Relaxed structures from a DFT study of interstitial H next to interstitial N in Si (Fd-3m)

They can include metastable forms and reference structures, such as a clean host or a free molecule. Learned potentials proposed many of the starting structures, and made any amorphous part.

A periodic cell (HNSi256), relaxed in HSE06:
258
Lattice="-10.8781 10.8781 10.8781 10.8781 -10.8781 10.8781 10.8781 10.8781 -10.8781" pbc="T T T"
Si 9.518 9.517 -9.516
Si 10.878 8.158 -8.158
Si 8.159 10.876 -8.155
Si 14.95 6.804 -6.803
Si 6.801 9.518 -6.794
Si 5.437 5.438 -5.438
Si 8.161 8.157 -5.436
Si 13.593 8.16 -5.441
Si 5.443 10.88 -5.435
Si 4.074 4.097 -4.06
Si 9.517 4.079 -4.081
Si 6.799 6.798 -4.079
Si 12.236 6.796 -4.083
Si 4.082 9.521 -4.078
Si 9.523 9.516 -4.075
Si 6.804 12.238 -4.074
Si 13.588 5.36 -2.797
Si 8.161 5.441 -2.719
Si 2.719 5.452 -2.706
Si 5.442 8.16 -2.718
Si 10.89 8.166 -2.709
Si 2.721 10.882 -2.722
Si 8.168 10.879 -2.713
Si 5.438 13.604 -2.726
Si 15.009 6.657 -1.495
Si 20.397 1.35 -1.351
Si 4.08 1.363 -1.36
Si 14.949 1.356 -1.356
Si 17.695 4.048 -1.373
Si 6.8 4.078 -1.364
Si 12.234 4.076 -1.361
Si 4.083 6.805 -1.354
Si 9.52 6.806 -1.36
Si 1.363 9.523 -1.361
Si 6.803 9.52 -1.359
Si 4.08 12.243 -1.364
Si 1.36 20.393 -1.359
Si 1.363 4.088 -1.348
Si 13.682 7.996 -0.183
Si 5.44 0.004 -0.001
Si 10.877 0.001 -0.001
Si 16.295 0.002 0.022
Si 2.724 2.72 0.003
Si 8.162 2.724 -0.002
Si 13.593 2.719 0.001
Si 19.046 2.703 0.005
Si 0.006 5.439 0.007
Si 5.443 5.439 -0.001
Si 16.344 5.397 -0.019
Si 10.882 5.454 0.002
Si 2.719 8.16 -0.001
Si 8.164 8.165 0.004
Si 0.001 10.879 -0.003
Si 5.439 10.88 -0.005
Si 2.718 13.6 -0.005
Si -0.003 16.316 0.001
Si 0.004 21.749 0.003
Si 12.274 6.813 1.34
Si 4.076 -1.354 1.357
Si 9.517 -1.357 1.358
Si 14.945 -1.362 1.373
Si 1.372 1.35 1.359
Si 6.801 1.365 1.358
Si 12.235 1.361 1.362
Si 17.675 1.356 1.366
Si -1.327 4.045 1.359
Si 4.083 4.081 1.361
Si 9.523 4.086 1.358
Si 14.963 4.074 1.355
Si 1.363 6.801 1.364
Si 6.804 6.8 1.359
Si -1.354 9.514 1.356
Si 4.081 9.515 1.352
Si 9.522 9.529 1.368
Si 1.36 12.239 1.355
Si 6.797 12.24 1.355
Si 4.077 14.959 1.355
Si 1.358 17.677 1.358
Si 5.428 -2.706 2.719
Si 10.879 -2.715 2.715
Si 16.317 -2.719 2.723
Si 2.724 -0.002 2.722
Si 8.159 0.005 2.717
Si 13.593 0.003 2.726
Si 0.021 2.699 2.723
Si 5.443 2.723 2.721
Si 10.878 2.725 2.72
Si 16.318 2.719 2.723
Si -2.671 5.385 2.722
Si 2.722 5.438 2.721
Si 8.164 5.445 2.721
Si 13.607 5.443 2.71
Si 0.001 8.156 2.722
Si 5.439 8.156 2.717
Si 10.892 8.195 2.739
Si -2.711 10.876 2.716
Si 2.717 10.867 2.705
Si 8.152 10.885 2.724
Si -0.001 13.598 2.716
Si 5.435 13.597 2.712
Si -2.722 16.316 2.72
Si 2.717 16.318 2.716
Si 9.518 -4.073 4.071
Si 14.958 -4.078 4.081
Si 1.357 -1.357 4.08
Si 6.799 -1.354 4.076
Si 12.238 -1.359 4.079
Si -1.361 1.36 4.082
Si 4.082 1.362 4.08
Si 9.518 1.365 4.079
Si 14.959 1.361 4.083
Si -4.084 4.083 4.082
Si 1.364 4.077 4.081
Si 6.802 4.084 4.081
Si 12.243 4.086 4.074
Si -1.356 6.792 4.079
Si 4.08 6.798 4.08
Si 9.532 6.804 4.077
Si 1.359 9.518 4.078
Si 6.797 9.515 4.078
Si -1.357 12.238 4.077
Si 4.08 12.217 4.057
Si 9.476 12.265 4.098
Si 1.359 14.956 4.074
Si 6.781 14.968 4.073
Si -1.362 17.675 4.077
Si 12.075 9.603 4.261
Si 10.871 -5.422 5.449
Si 8.166 -2.715 5.426
Si 13.601 -2.716 5.439
Si -0.002 0.001 5.442
Si 5.441 0.002 5.439
Si 10.884 0.005 5.433
Si -2.723 2.722 5.442
Si 2.722 2.718 5.441
Si 8.157 2.722 5.443
Si 13.598 2.725 5.437
Si 0.003 5.436 5.442
Si 5.436 5.437 5.441
Si 10.884 5.442 5.438
Si -2.72 8.158 5.436
Si 2.718 8.157 5.438
Si 8.155 8.156 5.44
Si -0.002 10.876 5.438
Si 5.435 10.871 5.435
Si -2.72 13.596 5.436
Si 2.715 13.565 5.405
Si -0.003 16.316 5.435
Si 5.428 16.318 5.43
Si 8.126 13.617 5.452
Si 10.735 10.93 5.573
Si 4.08 14.907 6.749
Si 9.516 -6.796 6.8
Si 6.814 -4.087 6.775
Si 12.243 -4.071 6.802
Si 4.083 -1.364 6.794
Si 9.531 -1.36 6.785
Si 1.361 1.358 6.8
Si 6.795 1.361 6.804
Si 12.239 1.364 6.797
Si -1.359 4.077 6.802
Si 4.077 4.078 6.802
Si 9.52 4.083 6.798
Si 14.957 4.089 6.791
Si -4.084 6.802 6.794
Si 1.36 6.798 6.799
Si 6.795 6.796 6.799
Si 12.244 6.811 6.788
Si -6.804 9.523 6.802
Si -1.36 9.516 6.796
Si 4.076 9.516 6.799
Si -4.081 12.23 6.788
Si 1.358 12.235 6.796
Si 6.785 12.23 6.803
Si 9.439 9.51 6.875
Si 5.456 -2.737 8.128
Si 8.176 -0.004 8.139
Si 10.87 -8.143 8.181
Si 8.161 -5.44 8.156
Si 10.886 -2.714 8.155
Si 2.724 -0.004 8.155
Si 0.002 2.716 8.163
Si 5.43 2.719 8.169
Si 10.876 2.721 8.158
Si -2.722 5.441 8.155
Si 2.716 5.439 8.161
Si 8.157 5.438 8.159
Si 13.594 5.445 8.153
Si -5.441 8.161 8.157
Si -0.001 8.159 8.157
Si 5.435 8.157 8.16
Si 10.874 8.157 8.162
Si -8.164 10.883 8.163
Si -2.722 10.877 8.154
Si 2.716 10.876 8.158
Si 8.107 10.88 8.208
Si -5.439 13.595 8.152
Si -0.004 13.595 8.158
Si 5.43 13.584 8.154
Si 9.535 -4.085 9.508
Si 1.4 -1.374 9.532
Si 6.832 -1.38 9.485
Si -1.337 1.346 9.531
Si 4.066 1.356 9.527
Si 9.516 1.358 9.517
Si -4.077 4.077 9.515
Si 1.358 4.08 9.521
Si 6.796 4.079 9.521
Si 12.236 4.083 9.514
Si -6.799 6.798 9.515
Si -1.364 6.802 9.515
Si 4.076 6.798 9.518
Si 9.516 6.797 9.521
Si -4.082 9.521 9.515
Si 1.357 9.518 9.518
Si -1.363 12.236 9.515
Si 6.765 9.514 9.551
Si 5.49 0.001 10.825
Si 8.182 -2.733 10.866
Si 0.035 0.001 10.911
Si -2.716 2.716 10.874
Si 2.71 2.727 10.897
Si 8.155 2.718 10.879
Si -5.439 5.439 10.875
Si -0.007 5.443 10.877
Si 5.439 5.443 10.88
Si -8.157 8.157 10.877
Si -2.723 8.164 10.876
Si 2.718 8.159 10.878
Si 8.156 8.158 10.883
Si 4.31 -1.64 11.978
Si 6.887 -4.167 12.209
Si 6.8 1.353 12.24
Si -1.415 4.129 12.234
Si 4.076 4.089 12.241
Si 9.516 4.078 12.237
Si -4.101 6.821 12.233
Si 1.357 6.801 12.235
Si 6.798 6.799 12.241
Si 1.264 1.486 12.283
H 2.29 -1.783 12.913
N 3.009 -1.067 12.915
Si 5.564 -2.814 13.552
Si 5.432 2.721 13.594
Si -0.089 2.809 13.626
Si 2.715 5.446 13.601
Si -2.755 5.473 13.598
Si 2.438 0.232 13.857
Si 4.08 -4.043 14.924
Si 6.806 -1.368 14.938
Si 4.08 1.411 15.009
Si 1.345 4.103 14.968
Si 6.797 4.077 14.955
Si 5.424 -5.416 16.304
Si 2.705 -2.678 16.303
Si 5.435 -0.013 16.308
Si 2.699 2.754 16.35
Si 1.342 1.378 17.707

A periodic cell (HNSi256), relaxed in DD-r2SCAN (8.5% exact exchange):
258
Lattice="-10.8755 10.8755 10.8755 10.8755 -10.8755 10.8755 10.8755 10.8755 -10.8755" pbc="T T T"
Si 9.516 9.515 -9.513
Si 10.875 8.156 -8.155
Si 8.157 10.874 -8.152
Si 6.799 9.515 -6.792
Si 5.436 5.436 -5.436
Si 8.16 8.155 -5.434
Si 13.59 8.158 -5.439
Si 5.442 10.877 -5.433
Si 4.073 4.096 -4.059
Si 9.515 4.078 -4.079
Si 6.798 6.796 -4.078
Si 12.233 6.794 -4.082
Si 4.082 9.518 -4.076
Si 9.522 9.513 -4.073
Si 6.803 12.235 -4.072
Si 13.585 5.359 -2.795
Si 8.159 5.44 -2.718
Si 2.718 5.451 -2.705
Si 5.441 8.159 -2.717
Si 10.888 8.164 -2.708
Si 2.721 10.879 -2.721
Si 8.166 10.876 -2.711
Si 5.437 13.601 -2.725
Si 15.007 6.655 -1.495
Si 20.392 1.349 -1.35
Si 4.08 1.362 -1.359
Si 14.946 1.356 -1.355
Si 17.691 4.046 -1.372
Si 6.799 4.077 -1.363
Si 12.232 4.075 -1.361
Si 4.082 6.803 -1.353
Si 9.519 6.804 -1.359
Si 1.363 9.52 -1.36
Si 6.802 9.518 -1.358
Si 4.079 12.24 -1.363
Si 1.36 20.388 -1.358
Si 1.364 4.087 -1.347
Si 13.68 7.993 -0.184
Si 5.439 0.004 -0.001
Si 10.874 0.001 -0.001
Si 16.292 0.001 0.022
Si 2.724 2.72 0.003
Si 8.16 2.723 -0.002
Si 13.59 2.718 0.001
Si 19.042 2.702 0.006
Si 0.006 5.438 0.008
Si 5.442 5.438 0
Si 16.341 5.395 -0.019
Si 10.88 5.452 0.002
Si 2.719 8.158 0
Si 8.163 8.163 0.005
Si 0.001 10.877 -0.002
Si 5.438 10.878 -0.004
Si 2.718 13.597 -0.005
Si -0.002 16.312 0.002
Si 12.271 6.811 1.339
Si 4.075 -1.354 1.357
Si 9.515 -1.356 1.358
Si 14.942 -1.361 1.373
Si 1.372 1.349 1.359
Si 6.8 1.364 1.358
Si 12.232 1.36 1.362
Si 17.671 1.356 1.367
Si -1.327 4.044 1.359
Si 4.083 4.08 1.361
Si 9.521 4.085 1.358
Si 14.96 4.073 1.355
Si 1.363 6.799 1.364
Si 6.802 6.798 1.359
Si -1.353 9.512 1.356
Si 4.081 9.512 1.353
Si 9.52 9.526 1.369
Si 1.36 12.236 1.355
Si 6.796 12.237 1.356
Si 4.076 14.955 1.355
Si 1.358 17.673 1.359
Si 5.427 -2.706 2.719
Si 10.877 -2.715 2.715
Si 16.314 -2.718 2.723
Si 2.724 -0.002 2.722
Si 8.158 0.005 2.717
Si 13.59 0.003 2.726
Si 0.021 2.699 2.723
Si 5.442 2.722 2.721
Si 10.876 2.724 2.72
Si 16.315 2.718 2.723
Si -2.67 5.384 2.722
Si 2.721 5.437 2.721
Si 8.162 5.443 2.721
Si 13.604 5.442 2.71
Si 0.001 8.154 2.722
Si 5.438 8.154 2.717
Si 10.889 8.193 2.74
Si -2.71 10.873 2.715
Si 2.716 10.864 2.705
Si 8.151 10.882 2.724
Si 0 13.594 2.715
Si 5.434 13.593 2.712
Si -2.721 16.312 2.72
Si 2.717 16.314 2.716
Si 4.071 -4.073 4.075
Si 9.516 -4.071 4.071
Si 14.954 -4.077 4.081
Si 1.357 -1.357 4.079
Si 6.797 -1.354 4.075
Si 12.235 -1.359 4.079
Si -1.36 1.36 4.082
Si 4.081 1.361 4.079
Si 9.516 1.364 4.079
Si 14.955 1.36 4.083
Si -4.082 4.082 4.082
Si 1.364 4.076 4.081
Si 6.8 4.082 4.081
Si 12.241 4.085 4.074
Si -1.356 6.79 4.079
Si 4.079 6.797 4.079
Si 9.53 6.802 4.077
Si 1.359 9.515 4.078
Si 6.796 9.512 4.078
Si -1.357 12.235 4.076
Si 4.079 12.214 4.057
Si 9.473 12.263 4.098
Si 1.359 14.952 4.073
Si 6.78 14.964 4.073
Si -1.361 17.671 4.077
Si 12.071 9.602 4.263
Si 10.869 -5.42 5.448
Si 8.164 -2.714 5.425
Si 13.598 -2.715 5.439
Si -0.002 0.001 5.441
Si 5.44 0.002 5.438
Si 10.881 0.005 5.432
Si -2.722 2.722 5.441
Si 2.721 2.717 5.441
Si 8.155 2.721 5.442
Si 13.595 2.724 5.436
Si 0.003 5.434 5.441
Si 5.435 5.436 5.441
Si 10.882 5.441 5.438
Si -2.719 8.156 5.434
Si 2.718 8.155 5.438
Si 8.153 8.154 5.44
Si -0.002 10.873 5.437
Si 5.434 10.868 5.434
Si -2.72 13.592 5.435
Si 2.714 13.561 5.405
Si -0.003 16.312 5.434
Si 5.427 16.314 5.429
Si 8.124 13.614 5.451
Si 10.733 10.929 5.573
Si 4.079 14.903 6.748
Si 9.514 -6.794 6.799
Si 6.813 -4.086 6.774
Si 12.24 -4.07 6.801
Si 4.082 -1.364 6.793
Si 9.528 -1.359 6.784
Si 1.361 1.358 6.799
Si 6.794 1.361 6.803
Si 12.236 1.364 6.796
Si -1.358 4.076 6.801
Si 4.076 4.077 6.802
Si 9.518 4.082 6.797
Si 14.954 4.088 6.79
Si -4.083 6.801 6.793
Si 1.359 6.796 6.798
Si 6.794 6.794 6.798
Si 12.241 6.81 6.787
Si -6.802 9.521 6.801
Si -1.36 9.513 6.795
Si 4.075 9.513 6.798
Si -4.08 12.227 6.787
Si 1.358 12.231 6.795
Si 6.783 12.227 6.802
Si 9.437 9.508 6.874
Si 5.456 -2.736 8.126
Si 8.174 -0.004 8.138
Si 10.867 -8.14 8.18
Si 8.159 -5.439 8.155
Si 10.883 -2.713 8.153
Si 2.723 -0.004 8.153
Si 0.003 2.715 8.161
Si 5.429 2.718 8.168
Si 10.874 2.72 8.156
Si -2.722 5.44 8.153
Si 2.716 5.438 8.159
Si 8.155 5.437 8.158
Si 13.591 5.444 8.152
Si -5.44 8.159 8.155
Si -0.001 8.157 8.156
Si 5.434 8.155 8.159
Si 10.871 8.155 8.161
Si -8.161 10.88 8.161
Si -2.721 10.874 8.153
Si 2.716 10.873 8.156
Si 8.106 10.877 8.207
Si -5.437 13.592 8.151
Si -0.004 13.592 8.156
Si 5.429 13.581 8.152
Si 9.533 -4.084 9.506
Si 1.4 -1.374 9.53
Si 6.831 -1.379 9.483
Si -1.337 1.345 9.53
Si 4.065 1.355 9.527
Si 9.514 1.358 9.515
Si -4.076 4.076 9.513
Si 1.358 4.078 9.52
Si 6.794 4.078 9.519
Si 12.233 4.082 9.513
Si -6.797 6.796 9.513
Si -1.363 6.801 9.513
Si 4.076 6.796 9.517
Si 9.514 6.795 9.52
Si -4.08 9.519 9.514
Si 1.357 9.515 9.517
Si 6.764 9.512 9.55
Si -1.362 12.232 9.514
Si 5.488 0.001 10.824
Si 8.18 -2.732 10.864
Si 0.036 0.001 10.91
Si -2.715 2.715 10.872
Si 2.71 2.726 10.896
Si 8.153 2.718 10.877
Si -5.438 5.438 10.873
Si -0.007 5.442 10.875
Si 5.437 5.441 10.878
Si -8.155 8.155 10.875
Si -2.722 8.162 10.874
Si 2.717 8.157 10.876
Si 8.154 8.156 10.881
Si -10.871 10.869 10.88
Si 4.308 -1.639 11.975
Si 6.885 -4.166 12.207
Si 6.798 1.353 12.238
Si -1.414 4.128 12.233
Si 4.076 4.087 12.239
Si 9.514 4.077 12.235
Si -4.099 6.819 12.231
Si 1.357 6.799 12.232
Si 6.796 6.797 12.239
Si 1.265 1.485 12.282
H 2.292 -1.779 12.91
N 3.01 -1.065 12.913
Si 5.562 -2.812 13.548
Si 5.431 2.72 13.592
Si -0.089 2.808 13.623
Si 2.714 5.444 13.598
Si -2.754 5.471 13.595
Si 2.439 0.231 13.855
Si 4.079 -4.042 14.92
Si 6.804 -1.368 14.934
Si 4.079 1.41 15.005
Si 1.345 4.103 14.965
Si 6.796 4.076 14.952
Si 5.423 -5.414 16.3
Si 2.704 -2.677 16.3
Si 5.433 -0.013 16.303
Si 2.698 2.753 16.346
Si 1.341 1.378 17.704

A periodic cell (HNSi256), relaxed in r2SCAN:
258
Lattice="-10.8885 10.8885 10.8885 10.8885 -10.8885 10.8885 10.8885 10.8885 -10.8885" pbc="T T T"
Si 9.527 9.526 -9.524
Si 10.888 8.166 -8.165
Si 8.167 10.887 -8.162
Si 6.807 9.527 -6.8
Si 5.442 5.443 -5.443
Si 8.17 8.165 -5.441
Si 13.606 8.167 -5.445
Si 5.449 10.89 -5.44
Si 4.078 4.101 -4.064
Si 9.526 4.082 -4.084
Si 6.806 6.804 -4.083
Si 12.248 6.802 -4.087
Si 4.086 9.53 -4.081
Si 9.533 9.525 -4.078
Si 6.811 12.249 -4.077
Si 13.602 5.366 -2.799
Si 8.169 5.446 -2.721
Si 2.722 5.457 -2.709
Si 5.448 8.168 -2.72
Si 10.9 8.173 -2.711
Si 2.724 10.892 -2.724
Si 8.176 10.889 -2.714
Si 5.443 13.617 -2.728
Si 15.025 6.662 -1.497
Si 4.084 1.364 -1.361
Si 14.963 1.358 -1.357
Si 20.416 1.351 -1.352
Si 6.807 4.082 -1.365
Si 12.247 4.08 -1.362
Si 17.713 4.051 -1.374
Si 4.087 6.811 -1.355
Si 9.53 6.813 -1.361
Si 1.364 9.532 -1.361
Si 6.81 9.529 -1.359
Si 4.084 12.255 -1.365
Si 1.361 20.412 -1.36
Si 1.365 4.091 -1.348
Si 13.696 8.002 -0.186
Si 5.445 0.004 -0.001
Si 10.887 0.001 -0.001
Si 16.311 0.001 0.022
Si 2.727 2.723 0.003
Si 8.17 2.726 -0.002
Si 13.606 2.721 0.001
Si 19.065 2.705 0.006
Si 0.006 5.444 0.008
Si 5.448 5.444 0
Si 16.36 5.402 -0.019
Si 10.893 5.459 0.002
Si 2.722 8.167 0
Si 8.173 8.173 0.005
Si 0.001 10.89 -0.002
Si 5.444 10.891 -0.004
Si 2.721 13.613 -0.005
Si -0.002 16.332 0.002
Si 12.286 6.82 1.341
Si 4.08 -1.356 1.359
Si 9.526 -1.358 1.36
Si 14.96 -1.363 1.375
Si 1.373 1.351 1.361
Si 6.808 1.366 1.36
Si 12.247 1.362 1.364
Si 17.692 1.358 1.368
Si -1.328 4.049 1.361
Si 4.087 4.085 1.363
Si 9.532 4.09 1.36
Si 14.978 4.078 1.356
Si 1.364 6.807 1.366
Si 6.81 6.806 1.361
Si -1.355 9.523 1.358
Si 4.085 9.524 1.354
Si 9.531 9.538 1.371
Si 1.361 12.251 1.357
Si 6.804 12.251 1.357
Si 4.081 14.973 1.357
Si 1.36 17.694 1.36
Si 5.433 -2.709 2.723
Si 10.89 -2.718 2.718
Si 16.333 -2.721 2.727
Si 2.727 -0.002 2.725
Si 8.167 0.005 2.721
Si 13.606 0.003 2.729
Si 0.021 2.702 2.726
Si 5.448 2.725 2.724
Si 10.889 2.728 2.723
Si 16.334 2.722 2.726
Si -2.673 5.391 2.725
Si 2.724 5.443 2.724
Si 8.172 5.45 2.724
Si 13.62 5.449 2.713
Si 0.001 8.164 2.725
Si 5.445 8.164 2.72
Si 10.902 8.203 2.743
Si -2.714 10.886 2.719
Si 2.72 10.877 2.708
Si 8.16 10.895 2.727
Si 0 13.61 2.719
Si 5.44 13.61 2.715
Si -2.724 16.331 2.723
Si 2.72 16.333 2.719
Si 4.076 -4.078 4.08
Si 9.527 -4.076 4.075
Si 14.972 -4.082 4.086
Si 1.359 -1.359 4.084
Si 6.805 -1.356 4.08
Si 12.25 -1.36 4.084
Si -1.362 1.362 4.086
Si 4.086 1.363 4.084
Si 9.527 1.366 4.084
Si 14.973 1.362 4.088
Si -4.087 4.087 4.087
Si 1.365 4.081 4.085
Si 6.809 4.087 4.086
Si 12.255 4.09 4.078
Si -1.357 6.799 4.084
Si 4.084 6.805 4.084
Si 9.542 6.811 4.082
Si 1.361 9.527 4.083
Si 6.804 9.524 4.082
Si -1.358 12.25 4.081
Si 4.084 12.229 4.061
Si 9.484 12.278 4.103
Si 1.36 14.97 4.078
Si 6.788 14.982 4.077
Si -1.363 17.692 4.082
Si 12.085 9.613 4.269
Si 8.174 -2.717 5.432
Si 13.614 -2.718 5.445
Si -0.002 0.001 5.447
Si 5.446 0.002 5.445
Si 10.894 0.005 5.439
Si -2.725 2.725 5.448
Si 2.724 2.721 5.447
Si 8.165 2.724 5.449
Si 13.612 2.727 5.443
Si 0.003 5.441 5.448
Si 5.441 5.442 5.447
Si 10.895 5.447 5.444
Si -2.723 8.166 5.441
Si 2.721 8.165 5.444
Si 8.162 8.164 5.446
Si -0.002 10.886 5.444
Si 5.44 10.881 5.441
Si -2.723 13.608 5.442
Si 2.718 13.577 5.411
Si -0.003 16.331 5.441
Si 5.433 16.334 5.435
Si 10.882 -5.427 5.455
Si 8.134 13.63 5.458
Si 10.745 10.942 5.58
Si 9.525 -6.802 6.807
Si 6.821 -4.091 6.782
Si 12.254 -4.075 6.809
Si 4.087 -1.365 6.801
Si 9.54 -1.361 6.792
Si 1.363 1.36 6.807
Si 6.802 1.362 6.811
Si 12.251 1.365 6.804
Si -1.36 4.081 6.809
Si 4.081 4.082 6.81
Si 9.529 4.087 6.805
Si 14.972 4.093 6.798
Si -4.087 6.809 6.801
Si 1.361 6.805 6.807
Si 6.802 6.802 6.806
Si 12.256 6.818 6.795
Si -6.81 9.533 6.809
Si -1.362 9.525 6.803
Si 4.08 9.525 6.806
Si -4.085 12.241 6.795
Si 1.359 12.246 6.803
Si 6.791 12.242 6.81
Si 4.084 14.921 6.756
Si 9.448 9.519 6.882
Si 5.463 -2.739 8.135
Si 8.184 -0.004 8.147
Si 10.88 -8.15 8.19
Si 8.169 -5.446 8.165
Si 10.896 -2.717 8.163
Si 2.727 -0.004 8.163
Si 0.003 2.718 8.171
Si 5.435 2.721 8.177
Si 10.887 2.723 8.166
Si -2.725 5.446 8.163
Si 2.719 5.444 8.169
Si 8.165 5.443 8.168
Si 13.607 5.45 8.161
Si -5.446 8.169 8.165
Si -0.001 8.167 8.166
Si 5.44 8.165 8.169
Si 10.884 8.165 8.171
Si -8.171 10.893 8.171
Si -2.724 10.887 8.162
Si 2.719 10.886 8.166
Si 8.115 10.89 8.216
Si -5.444 13.608 8.161
Si -0.004 13.608 8.166
Si 5.436 13.597 8.162
Si 9.544 -4.089 9.518
Si 1.402 -1.375 9.541
Si 6.839 -1.381 9.495
Si -1.338 1.347 9.541
Si 4.07 1.357 9.538
Si 9.525 1.36 9.526
Si -4.081 4.081 9.524
Si 1.36 4.083 9.531
Si 6.802 4.083 9.531
Si 12.248 4.087 9.524
Si -6.805 6.804 9.525
Si -1.365 6.809 9.525
Si 4.08 6.804 9.528
Si 9.525 6.803 9.531
Si -4.085 9.53 9.525
Si 1.359 9.527 9.528
Si -1.364 12.247 9.525
Si 6.772 9.524 9.561
Si 5.495 0.001 10.837
Si 8.19 -2.736 10.877
Si 0.036 0.001 10.922
Si -2.719 2.719 10.885
Si 2.713 2.729 10.909
Si 8.163 2.721 10.89
Si -5.444 5.444 10.886
Si -0.007 5.448 10.888
Si 5.444 5.448 10.891
Si -8.165 8.164 10.888
Si -2.725 8.171 10.887
Si 2.721 8.167 10.889
Si 8.164 8.166 10.894
Si -10.884 10.882 10.892
Si 4.314 -1.641 11.988
Si 6.893 -4.171 12.221
Si -1.415 4.133 12.247
Si 9.525 4.082 12.249
Si -4.104 6.827 12.246
Si 1.358 6.807 12.247
Si 6.806 1.355 12.253
Si 1.266 1.487 12.296
Si 4.081 4.092 12.253
Si 6.805 6.805 12.253
H 2.294 -1.783 12.926
N 3.013 -1.067 12.928
Si 5.569 -2.816 13.565
Si 5.438 2.724 13.608
Si -0.089 2.811 13.64
Si -2.757 5.478 13.611
Si 2.717 5.451 13.614
Si 2.441 0.232 13.872
Si 4.083 -4.047 14.938
Si 6.812 -1.37 14.952
Si 4.084 1.412 15.023
Si 1.347 4.108 14.983
Si 6.804 4.08 14.97
Si 5.429 -5.421 16.319
Si 2.707 -2.681 16.319
Si 5.44 -0.013 16.323
Si 2.701 2.756 16.365
Si 1.343 1.38 17.725
